Relaxed point defects in CaSn3O7 (P-1)

Each is one defect in a periodic cell, named by the atoms that it adds and removes. Nearby atoms may have rearranged, and its site needn't be the most stable one. Unless it was free, the lattice is the bulk crystal's, which may come from another functional.

Sn in place of one O atom (Ca8O55Sn25, charge +3, atomic moments summing to 0.8 μB), loosely relaxed in r2SCAN:
88
Lattice="3.4891 4.4626 7.697 -2.5717 10.0144 -0.0986 -7.7361 -5.5986 7.5839" pbc="T T T"
O -3.274 9.162 0.984
Sn -0.151 3.087 1.547
O -1.167 4.825 1.502
O -3.742 6.296 1.824
Sn -1.683 6.67 2.172
O -1.611 1.771 2.276
Sn -0.49 0.11 2.853
O -3.711 3.6 2.932
O -1.537 8.643 2.967
O -4.347 8.635 3.369
O 0.607 3.599 3.524
O -1.7 5.727 4.029
O -3.808 0.766 4.134
O -4.548 5.77 4.547
O -2.417 10.822 4.575
Sn -5.124 -0.712 4.763
Sn -3.043 4.33 4.761
Sn -0.869 9.348 4.775
Sn -4.409 7.822 5.194
O -3.968 -2.314 5.318
O 0.395 7.797 5.288
Sn -6.476 2.755 5.394
O -1.82 2.789 5.382
Sn 0.343 2.789 5.39
O -4.433 3.105 5.728
O -2.281 8.024 5.697
O -0.159 13.085 5.733
Sn -0.909 6.347 5.806
Sn -5.421 -3.662 6.003
O -6.997 4.594 6.03
O -2.193 -0.362 6.105
Sn -3.235 1.377 6.06
O 0.071 4.664 6.095
O -4.88 0.251 6.529
O -2.614 5.359 6.596
O -0.557 10.256 6.553
O -4.449 7.263 7.147
Ca -7.252 0.107 7.3
O -6.588 2.258 7.347
Ca -5.286 5.124 7.333
Ca -3.015 10.173 7.275
O 0.265 2.28 7.369
O 2.386 7.312 7.411
Ca 1.776 5.131 7.465
Ca -3.84 -1.292 7.796
O -9.313 1.605 7.78
Ca -8.625 3.748 7.846
O -7.186 6.602 7.75
O -2.418 1.585 7.932
Ca -1.63 3.717 7.919
O -0.57 6.7 7.87
Ca 0.458 8.803 7.975
Sn -2.749 6.915 8.135
O -2.047 8.695 8.64
O -4.108 3.664 8.664
O -6.189 -1.369 8.771
O -6.809 4.267 9.086
O 0.194 4.266 9.129
Sn -1.421 12.477 9.122
Sn -5.747 2.561 9.201
O -4.801 9.228 9.179
O -6.804 -4.284 9.445
O -4.604 0.823 9.597
O -2.162 5.611 9.56
O -4.635 6.219 9.562
Sn -7.372 6.052 9.778
O -2.898 11.15 9.811
Sn -2.511 1.136 9.915
O -7.271 1.269 9.879
Sn -0.19 6.037 9.998
Sn -3.77 4.571 10.441
Sn -1.792 9.53 10.443
Sn -6.163 -0.287 10.473
O -2.272 3.076 10.633
Sn -4.991 7.884 10.623
O -5.097 3.144 11.124
O -3.039 8.042 11.192
O -7.314 5.197 11.695
O -2.527 0.252 11.778
O -5.506 0.346 12.308
O -3.146 5.258 12.262
Sn -4.081 -1.137 12.549
O -5.175 7.091 12.785
Sn -5.199 2.33 13.005
O -3.125 2.53 13.395
Sn -6.66 5.791 13.612
O -5.554 4.13 13.743
O -3.6 -0.299 14.263

Sn in place of one O atom (Ca8O55Sn25, charge +5, atomic moments summing to 0.8 μB), loosely relaxed in r2SCAN:
88
Lattice="3.4891 4.4626 7.697 -2.5717 10.0144 -0.0986 -7.7361 -5.5986 7.5839" pbc="T T T"
O -3.432 9.104 0.949
O -1.208 4.817 1.442
Sn -0.176 3.067 1.529
O -3.703 6.45 1.677
O -1.598 1.649 2.169
Sn -1.514 6.635 2.27
Sn -2.929 10.142 2.739
O -3.569 3.64 2.868
O -1.446 8.657 2.919
O 0.422 3.642 3.461
O -4.239 8.727 3.497
O -3.94 0.803 4.07
O -1.612 5.797 4.091
O -4.43 5.837 4.489
O -2.263 10.802 4.619
Sn -2.911 4.299 4.697
Sn -0.758 9.306 4.743
Sn -5.117 -0.754 4.754
O -3.942 -2.346 5.285
O -1.77 2.668 5.331
Sn -6.438 2.805 5.254
Sn 0.348 2.82 5.303
O 0.458 7.713 5.29
Sn -4.328 7.797 5.33
O -4.393 3.094 5.646
O -2.191 8.14 5.725
O -0.153 13.125 5.693
Sn -5.385 -3.687 5.955
Sn -3.247 1.355 6.022
O -6.897 4.624 5.953
Sn -1.031 6.377 6.038
O -2.24 -0.388 6.107
O -0.031 4.581 6.175
O 0.275 10.18 6.329
O -4.896 0.222 6.502
O -2.696 5.269 6.457
O -6.577 2.213 7.213
Ca -5.069 5.096 7.158
Ca -7.251 0.057 7.278
O -4.401 7.25 7.304
O 2.435 7.452 7.307
Ca -3.117 10.083 7.329
Sn 0.138 11.922 7.328
O 0.663 2.041 7.423
Ca 1.753 5.205 7.39
Ca -8.439 3.757 7.694
O -7.108 6.591 7.714
Ca -1.748 3.771 7.813
Ca -3.857 -1.278 7.869
O -9.216 1.614 7.857
O -2.334 1.592 7.905
O -0.203 6.565 7.911
Ca 0.415 8.675 8.065
O -6.264 -1.416 8.625
O -4.099 3.58 8.608
O -1.951 8.675 8.659
O -6.724 4.227 8.996
Sn -5.757 2.489 9.071
O -4.669 9.202 9.082
O -0.052 4.212 9.181
Sn -3.596 7.506 9.179
O -6.725 -4.265 9.413
O -2.355 5.821 9.449
O -4.556 0.861 9.586
Sn 0.923 2.582 9.594
Sn -7.211 6.085 9.64
O -7.142 1.15 9.827
Sn -2.484 1.026 9.895
Sn -0.292 6.08 9.911
O -5.013 6.118 10.045
O -2.92 11.128 9.955
Sn -3.671 4.526 10.292
Sn -6.003 -0.486 10.392
Sn -1.667 9.56 10.442
O -4.481 -1.979 10.585
O -2.293 3.031 10.633
O -2.908 8.056 11.086
O -5.173 3.311 11.288
O -7.349 5.242 11.469
O -2.615 0.22 11.76
O -5.398 0.102 12.247
O -3.323 5.223 12.256
Sn -6.383 8.664 12.311
Sn -5.658 5.191 12.525
Sn -5.115 1.986 12.9
O -5.147 7.125 12.886
O -3.135 2.512 13.347
O -3.558 -0.35 14.168

Sn in place of one Ca atom (Ca7O56Sn25, charge +2), relaxed in r2SCAN:
88
Lattice="3.4891 4.4626 7.697 -2.5717 10.0144 -0.0986 -7.7361 -5.5986 7.5839" pbc="T T T"
O -3.295 9.243 0.985
O -1.249 4.803 1.504
Sn -0.163 3.101 1.564
O -3.734 6.372 1.832
Sn -1.609 6.648 2.209
O -1.61 1.755 2.27
Sn -0.425 0.169 2.848
O -3.67 3.633 2.92
O -1.469 8.672 2.917
O -4.299 8.68 3.405
O 0.44 3.687 3.516
O -3.838 0.77 4.144
O -1.72 5.846 4.089
O -4.52 5.795 4.567
O -2.351 10.823 4.588
Sn -5.127 -0.721 4.721
Sn -2.942 4.304 4.717
Sn -0.76 9.333 4.716
Sn -4.238 7.762 5.185
O -1.784 2.706 5.326
Sn -6.554 2.835 5.293
O 0.375 7.73 5.34
O -3.913 -2.283 5.414
Sn 0.392 2.852 5.372
O -4.438 3.076 5.665
O -2.256 8.113 5.673
O -0.102 13.129 5.699
Sn -5.416 -3.653 5.975
Sn -3.218 1.402 6.043
O -6.892 4.696 6.036
Sn -1.052 6.391 6.045
O -0.012 4.679 6.118
O -2.204 -0.435 6.179
O -2.706 5.256 6.506
O -0.523 10.247 6.513
O -4.732 0.04 6.666
Ca -5.057 5.072 7.232
O -4.453 7.288 7.239
Ca -2.846 10.18 7.16
Ca -7.302 0.121 7.286
O -6.528 2.249 7.259
O 0.325 2.31 7.365
Ca 1.788 5.165 7.358
O 2.489 7.314 7.378
Sn -3.57 -1.399 7.574
O -9.301 1.596 7.815
O -7.072 6.841 7.8
O -2.371 1.59 7.893
Ca -8.637 3.746 7.85
Ca -1.697 3.781 7.939
O -0.26 6.642 7.94
Ca 0.485 8.775 7.923
O -6.285 -1.344 8.664
O -4.106 3.653 8.695
O -2.067 8.694 8.663
O -6.797 4.311 9.004
O -4.94 9.121 9.014
Sn -1.431 12.543 9.142
Sn -5.77 2.547 9.161
O 0.068 4.235 9.226
Sn -3.584 7.495 9.197
O -6.673 -4.205 9.488
O -4.557 0.855 9.536
O -2.375 5.812 9.565
O -7.194 1.188 9.84
Sn -7.181 6.114 9.826
O -2.92 11.162 9.818
Sn -2.509 1.072 9.875
Sn -0.271 6.084 9.926
O -5.017 6.19 9.864
Sn -5.997 -0.414 10.427
Sn -1.704 9.608 10.44
Sn -3.854 4.583 10.483
O -2.315 3.073 10.621
O -4.506 -1.946 10.653
O -5.164 3.126 11.116
O -3.018 8.144 11.114
O -2.506 0.207 11.729
O -7.248 5.247 11.671
O -5.332 0.249 12.258
O -3.132 5.252 12.316
Sn -6.388 8.746 12.336
O -5.191 7.163 12.938
Sn -5.211 2.257 12.976
O -3.089 2.525 13.338
Sn -6.641 5.817 13.635
O -5.574 4.103 13.699
O -3.515 -0.32 14.207
